Relaxed structures: Cmce BaB2Se6(001) on R-3m Ca2PI(10-11)

3 cells of BaB2Se6(001) on 4 of Ca2PI(10-11), with [010] along [01-1-1]; the film is strained by +2.4% and −3.8% in the plane and +0.6% along its normal. The learned potential PET-MAD placed the film on the substrate, for up to three pairs of terminations. DFT then relaxed up to 6 Å on each side of the interface, with the rest of the substrate held and the rest of the film rigid, and the same atoms of each slab alone.

The interface (24 B, 12 Ba, 40 Ca, 20 I, 20 P and 72 Se atoms), relaxed in r2SCAN+rVV10:
188
Lattice="-2.1445 7.4832 0 -15.0115 -7.4832 0 0 0 51.84" pbc="T T F"
I -12.892 -6.24 6.682
I -6.458 1.243 6.682
Ca -14.862 -3.994 7.776
Ca -10.878 -4.022 7.799
Ca -8.428 3.489 7.776
Ca -4.444 3.461 7.799
P -8.587 -2.61 8.512
P -2.153 4.873 8.512
P -12.86 -2.386 8.64
P -6.426 5.097 8.64
Ca -15.063 -0.829 9.422
Ca -6.485 -0.829 9.422
Ca -10.664 -0.936 9.575
Ca -2.085 -0.935 9.575
I -15.031 -5.921 10.381
I -12.846 1.549 10.384
I -4.268 1.549 10.384
I -8.597 1.562 10.381
Ca -8.563 -3.461 11.225
Ca -2.129 4.022 11.225
Ca -12.882 -3.417 11.274
Ca -6.449 4.066 11.274
P -10.708 -1.854 12.233
P -15.028 -1.82 12.192
P -6.45 -1.82 12.192
P -4.274 5.63 12.233
Ca -12.867 -0.251 13.195
Ca -8.578 -0.251 13.195
Ca -4.289 -0.251 13.195
Ca -2.144 7.232 13.195
I -12.867 -5.278 14.039
I -10.722 2.205 14.039
I -6.434 2.205 14.039
I -2.144 2.205 14.039
Ca -15.011 -2.822 14.882
Ca -10.723 -2.822 14.882
Ca -6.434 -2.822 14.882
Ca -4.289 4.662 14.882
P -12.867 -1.229 15.87
P -8.578 -1.229 15.87
P -4.289 -1.229 15.87
P -2.144 6.254 15.87
Ca -15.011 0.363 16.859
Ca -10.723 0.363 16.859
Ca -6.434 0.363 16.859
Ca -2.144 0.363 16.859
I -15.011 -4.663 17.702
I -10.723 -4.663 17.702
I -8.578 2.82 17.702
I -4.289 2.82 17.702
Ca -12.867 -2.207 18.545
Ca -8.578 -2.207 18.545
Ca -6.434 5.276 18.545
Ca -2.144 5.276 18.545
P -15.017 -0.623 19.532
P -10.727 -0.622 19.516
P -6.426 -0.632 19.548
P -2.154 -0.614 19.532
Ca -15.022 -6.515 20.502
Ca -12.862 0.979 20.513
Ca -8.578 0.936 20.555
Ca -4.306 0.965 20.552
I -8.648 -4.097 21.247
I -12.852 -4.067 21.333
I -6.367 3.401 21.403
I -2.19 3.448 21.405
Ca -10.761 -1.659 22.123
Ca -6.381 -1.7 22.232
Ca -15.023 -1.598 22.219
Ca -4.329 5.925 22.196
P -8.572 -0.229 23.183
P -12.894 0.02 23.197
P -2.192 7.457 23.179
P -4.275 0.036 23.27
Ca -12.97 -5.992 24.051
Ca -2.08 1.559 24.064
Ca -10.654 1.188 24.183
Ca -6.538 1.358 24.169
I -8.807 3.561 24.574
I -14.833 -3.471 24.773
Se -8.901 -2.358 26.814
Se -15.239 0.082 26.763
Se -4.587 2.49 26.951
Se -7.634 0.612 27.081
Se -11.465 -4.665 27.156
Se -11.615 -0.633 27.18
Se -0.974 1.62 27.218
Se -2.974 5.241 27.237
Se -7.046 4.624 27.296
B -7.869 -1.152 28.088
B -14.521 -6.919 28.183
Ba -14.357 -2.836 28.183
B -10.273 -1.798 28.211
B -14.22 1.181 28.177
B -5.981 3.236 28.33
B -3.486 3.608 28.296
Ba -10.204 2.364 28.536
Ba -3.404 -0.347 28.621
Se -11.073 -3.401 29.143
Se -6.306 -2.057 29.065
Se -12.761 0.141 29.135
Se -6.971 1.704 29.142
Se -1.955 2.591 29.187
Se -2.245 6.404 29.174
Se -13.507 -5.82 29.609
Se -9.208 -0.794 29.681
Se -4.809 4.046 29.85
Se -14.54 -1.93 31.927
Se -3.818 0.564 31.927
Se -10.251 3.059 31.927
Se -11.713 -3.551 32.411
Se -5.48 -2.109 32.395
Se -11.914 0.385 32.395
Se -7.424 1.438 32.411
Se -1.191 2.88 32.395
Se -3.135 6.427 32.411
Ba -13.282 -6.442 33.382
B -15.58 -2.97 33.383
B -13.132 -2.434 33.376
Ba -8.993 -1.453 33.382
B -4.858 -0.476 33.383
B -2.409 0.06 33.376
B -11.291 2.018 33.383
B -8.842 2.555 33.376
Ba -4.704 3.536 33.382
Se -10.563 -4.348 34.353
Se -12.5 -0.803 34.358
Se -6.274 0.64 34.353
Se -1.777 1.691 34.358
Se -8.211 4.186 34.358
Se -1.985 5.629 34.353
Se -14.171 -3.47 34.835
Se -3.449 -0.976 34.835
Se -9.882 1.519 34.835
Se -8.811 -2.226 37.105
Se -15.244 0.269 37.105
Se -4.522 2.763 37.105
Se -11.417 -4.546 37.582
Se -11.638 -0.613 37.59
Se -7.128 0.443 37.582
Se -0.915 1.881 37.59
Se -7.349 4.375 37.59
Se -2.839 5.432 37.582
B -14.507 -6.715 38.559
Ba -14.347 -2.703 38.559
B -10.218 -1.727 38.559
B -7.769 -1.188 38.562
Ba -3.624 -0.209 38.559
B -14.203 1.306 38.562
Ba -10.057 2.285 38.559
B -5.929 3.262 38.559
B -3.48 3.8 38.562
Se -10.837 -3.362 39.55
Se -6.352 -2.302 39.529
Se -12.785 0.192 39.529
Se -6.548 1.627 39.55
Se -2.063 2.687 39.529
Se -2.259 6.616 39.55
Se -13.466 -5.672 40.011
Se -9.177 -0.683 40.011
Se -4.888 4.305 40.011
Se -14.495 -2.142 42.221
Se -3.772 0.353 42.221
Se -10.205 2.847 42.221
Se -11.598 -3.523 42.839
Se -5.651 -2.15 42.802
Se -12.085 0.344 42.802
Se -7.309 1.466 42.839
Se -1.362 2.839 42.802
Se -3.02 6.455 42.839
Ba -13.234 -6.485 43.432
Ba -8.945 -1.496 43.432
Ba -4.656 3.492 43.432
B -15.568 -3.064 43.745
B -4.845 -0.57 43.745
B -11.279 1.924 43.745
B -13.132 -2.527 43.758
B -2.409 -0.032 43.758
B -8.843 2.462 43.758
Se -10.406 -4.321 44.756
Se -12.708 -0.839 44.76
Se -6.117 0.668 44.756
Se -1.985 1.656 44.76
Se -8.419 4.15 44.76
Se -1.828 5.657 44.756
Se -14.162 -3.64 45.136
Se -3.44 -1.146 45.136
Se -9.873 1.349 45.136

The strained slab of Cmce BaB2Se6(001) alone (24 B, 12 Ba and 72 Se atoms), relaxed in r2SCAN+rVV10:
108
Lattice="-2.1445 7.4832 0 -15.0115 -7.4832 0 0 0 32" pbc="T T F"
Se -8.848 -2.368 6.855
Se -15.28 0.127 6.855
Se -4.559 2.62 6.857
Se -11.661 -4.548 7.211
Se -11.546 -0.563 7.228
Se -7.374 0.443 7.211
Se -0.824 1.929 7.229
Se -7.255 4.427 7.227
Se -3.08 5.427 7.213
B -14.539 -6.773 8.248
B -10.251 -1.784 8.248
B -7.824 -1.241 8.222
B -14.257 1.253 8.223
B -5.963 3.206 8.248
B -3.534 3.745 8.225
Ba -14.353 -2.718 8.523
Ba -3.627 -0.224 8.524
Ba -10.064 2.272 8.524
Se -6.295 -2.248 9.142
Se -12.73 0.244 9.143
Se -2.006 2.737 9.144
Se -11.045 -3.375 9.182
Se -6.758 1.614 9.182
Se -2.464 6.601 9.183
Se -13.479 -5.808 9.758
Se -9.19 -0.819 9.758
Se -4.901 4.169 9.758
Se -14.559 -1.909 11.955
Se -3.837 0.585 11.955
Se -10.27 3.079 11.955
Se -11.732 -3.53 12.439
Se -5.499 -2.088 12.424
Se -11.932 0.406 12.424
Se -7.443 1.459 12.439
Se -1.21 2.901 12.424
Se -3.154 6.448 12.439
Ba -13.301 -6.421 13.41
B -15.599 -2.949 13.412
B -13.15 -2.413 13.404
Ba -9.012 -1.432 13.41
B -4.877 -0.455 13.412
B -2.428 0.081 13.404
B -11.31 2.039 13.412
B -8.861 2.576 13.404
Ba -4.723 3.557 13.41
Se -10.582 -4.328 14.382
Se -12.519 -0.782 14.387
Se -6.293 0.661 14.382
Se -1.796 1.712 14.387
Se -8.23 4.207 14.387
Se -2.004 5.65 14.382
Se -14.19 -3.449 14.864
Se -3.468 -0.955 14.864
Se -9.901 1.54 14.864
Se -8.83 -2.205 17.134
Se -15.263 0.29 17.134
Se -4.541 2.784 17.134
Se -11.436 -4.525 17.611
Se -11.657 -0.592 17.618
Se -7.147 0.464 17.611
Se -0.934 1.902 17.618
Se -7.368 4.396 17.618
Se -2.858 5.453 17.611
B -14.526 -6.694 18.588
Ba -14.366 -2.683 18.588
B -10.237 -1.706 18.588
B -7.788 -1.167 18.59
Ba -3.643 -0.188 18.588
B -14.222 1.327 18.59
Ba -10.076 2.306 18.588
B -5.948 3.283 18.588
B -3.499 3.821 18.59
Se -10.856 -3.341 19.579
Se -6.371 -2.281 19.557
Se -12.804 0.213 19.557
Se -6.567 1.648 19.579
Se -2.082 2.708 19.557
Se -2.278 6.636 19.579
Se -13.485 -5.651 20.04
Se -9.196 -0.662 20.04
Se -4.907 4.326 20.04
Se -14.514 -2.121 22.25
Se -3.791 0.374 22.25
Se -10.225 2.868 22.25
Se -5.67 -2.129 22.831
Se -12.104 0.365 22.831
Se -1.381 2.86 22.831
Se -11.617 -3.502 22.868
Se -7.329 1.487 22.868
Se -3.039 6.476 22.868
Ba -13.253 -6.464 23.461
Ba -8.964 -1.476 23.461
Ba -4.675 3.513 23.461
B -15.587 -3.044 23.774
B -13.151 -2.506 23.787
B -4.864 -0.549 23.774
B -2.428 -0.011 23.787
B -11.298 1.945 23.774
B -8.862 2.483 23.787
Se -10.425 -4.3 24.785
Se -12.727 -0.818 24.788
Se -6.136 0.689 24.785
Se -2.004 1.677 24.788
Se -8.438 4.171 24.788
Se -1.847 5.678 24.785
Se -14.181 -3.619 25.164
Se -3.459 -1.125 25.164
Se -9.892 1.37 25.164
